Relaxed structures: TiMo11

Films of TiMo11 with (010) faces were cut to different thicknesses. Each has the bulk's composition, and bare surfaces. Indices refer to the conventional cell of the ordered crystal (Cmmm). On the cubic axes of the simpler crystal in which Ti and Mo aren't told apart, (010) is of the type {110}. The in-plane lattice was held at the bulk's, and all atoms relaxed.

TiMo11 (Cmmm), relaxed in PBEsol:
{"group": "Cmmm", "cell": {"a": 4.424, "b": 13.248, "c": 6.264}, "sites": [["Mo", "2d", 0, 0, 0.5], ["Mo", "4i", 0, 0.3344, 0], ["Mo", "4j", 0, 0.3328, 0.5], ["Mo", "4l", 0, 0.5, 0.2508], ["Mo", "8n", 0, 0.1675, 0.2503], ["Ti", "2a", 0, 0, 0]]}

The (010) surface of TiMo11 (Cmmm), 6.6 Å film, relaxed in r2SCAN:
12
Lattice="6.3049 0 0 0 4.455 0 0 0 17.4369" pbc="T T F"
Mo 1.586 2.227 6.529
Mo 4.719 2.227 6.529
Mo 0 0 6.611
Mo 3.152 0 6.588
Mo 1.591 0 8.718
Mo 4.714 0 8.718
Ti 0 2.227 8.718
Mo 3.152 2.227 8.718
Mo 0 0 10.826
Mo 3.152 0 10.849
Mo 1.586 2.227 10.908
Mo 4.719 2.227 10.908

The (010) surface of TiMo11 (Cmmm), 6.6 Å film, relaxed in PBEsol:
12
Lattice="6.2636 0 0 0 4.4241 0 0 0 17.4369" pbc="T T F"
Mo 0 0 6.618
Mo 3.132 0 6.601
Mo 1.573 2.212 6.551
Mo 4.691 2.212 6.551
Mo 1.576 0 8.718
Mo 4.687 0 8.718
Ti 0 2.212 8.718
Mo 3.132 2.212 8.718
Mo 0 0 10.819
Mo 3.132 0 10.836
Mo 1.573 2.212 10.885
Mo 4.691 2.212 10.885

The (010) surface of TiMo11 (Cmmm), 13.2 Å film, relaxed in r2SCAN:
24
Lattice="6.3049 0 0 0 4.455 0 0 0 24.0611" pbc="T T F"
Mo 1.59 2.227 6.517
Mo 4.715 2.227 6.517
Mo 0 0 6.597
Mo 3.152 0 6.563
Mo 1.586 0 8.679
Mo 4.719 0 8.679
Ti 0 2.227 8.69
Mo 3.152 2.227 8.682
Mo 0 0 10.906
Mo 3.152 0 10.924
Mo 1.579 2.227 10.927
Mo 4.726 2.227 10.927
Mo 1.579 0 13.134
Mo 4.726 0 13.134
Mo 3.152 2.227 13.137
Mo 0 2.227 13.155
Ti 0 0 15.371
Mo 3.152 0 15.379
Mo 1.586 2.227 15.382
Mo 4.719 2.227 15.382
Mo 1.59 0 17.544
Mo 4.715 0 17.544
Mo 0 2.227 17.464
Mo 3.152 2.227 17.498

The (010) surface of TiMo11 (Cmmm), 13.2 Å film, relaxed in PBEsol:
24
Lattice="6.2636 0 0 0 4.4241 0 0 0 24.0611" pbc="T T F"
Mo 0 0 6.631
Mo 3.132 0 6.603
Mo 1.577 2.212 6.566
Mo 4.686 2.212 6.566
Mo 1.572 0 8.705
Mo 4.692 0 8.705
Ti 0 2.212 8.714
Mo 3.132 2.212 8.707
Mo 0 0 10.915
Mo 3.132 0 10.931
Mo 1.566 2.212 10.932
Mo 4.697 2.212 10.932
Mo 1.566 0 13.13
Mo 4.697 0 13.13
Mo 0 2.212 13.146
Mo 3.132 2.212 13.131
Ti 0 0 15.347
Mo 3.132 0 15.354
Mo 1.572 2.212 15.356
Mo 4.692 2.212 15.356
Mo 0 2.212 17.43
Mo 1.577 0 17.495
Mo 4.686 0 17.495
Mo 3.132 2.212 17.458

The (010) surface of TiMo11 (Cmmm), 19.9 Å film, relaxed in r2SCAN:
36
Lattice="6.3049 0 0 0 4.455 0 0 0 30.6853" pbc="T T F"
Mo 3.152 0 6.539
Mo 1.586 2.227 6.486
Mo 4.719 2.227 6.486
Mo 0 0 6.572
Mo 1.588 0 8.651
Mo 4.717 0 8.651
Ti 0 2.227 8.67
Mo 3.152 2.227 8.66
Mo 0 0 10.883
Mo 3.152 0 10.899
Mo 1.579 2.227 10.897
Mo 4.726 2.227 10.897
Mo 1.582 0 13.1
Mo 4.722 0 13.1
Mo 0 2.227 13.138
Mo 3.152 2.227 13.105
Ti 0 0 15.343
Mo 3.152 0 15.343
Mo 1.586 2.227 15.343
Mo 4.719 2.227 15.343
Mo 0 2.227 17.548
Mo 1.582 0 17.585
Mo 4.722 0 17.585
Mo 3.152 2.227 17.58
Mo 0 0 19.802
Mo 3.152 0 19.786
Mo 1.579 2.227 19.788
Mo 4.726 2.227 19.788
Mo 1.588 0 22.034
Mo 4.717 0 22.034
Ti 0 2.227 22.015
Mo 3.152 2.227 22.026
Mo 0 0 24.114
Mo 3.152 0 24.146
Mo 1.586 2.227 24.2
Mo 4.719 2.227 24.2

The (010) surface of TiMo11 (Cmmm), 19.9 Å film, relaxed in PBEsol:
36
Lattice="6.2636 0 0 0 4.4241 0 0 0 30.6853" pbc="T T F"
Mo 0 0 6.629
Mo 3.132 0 6.604
Mo 1.573 2.212 6.557
Mo 4.691 2.212 6.557
Mo 1.573 0 8.702
Mo 4.69 0 8.702
Ti 0 2.212 8.716
Mo 3.132 2.212 8.709
Mo 0 0 10.915
Mo 3.132 0 10.931
Mo 1.566 2.212 10.928
Mo 4.698 2.212 10.928
Mo 1.57 0 13.121
Mo 4.694 0 13.121
Mo 3.132 2.212 13.123
Mo 0 2.212 13.152
Ti 0 0 15.343
Mo 3.132 0 15.343
Mo 1.572 2.212 15.343
Mo 4.691 2.212 15.343
Mo 0 2.212 17.534
Mo 1.57 0 17.565
Mo 4.694 0 17.565
Mo 3.132 2.212 17.562
Mo 0 0 19.77
Mo 3.132 0 19.754
Mo 1.566 2.212 19.757
Mo 4.698 2.212 19.757
Mo 1.573 0 21.983
Mo 4.69 0 21.983
Ti 0 2.212 21.969
Mo 3.132 2.212 21.976
Mo 0 0 24.057
Mo 3.132 0 24.081
Mo 1.573 2.212 24.128
Mo 4.691 2.212 24.128
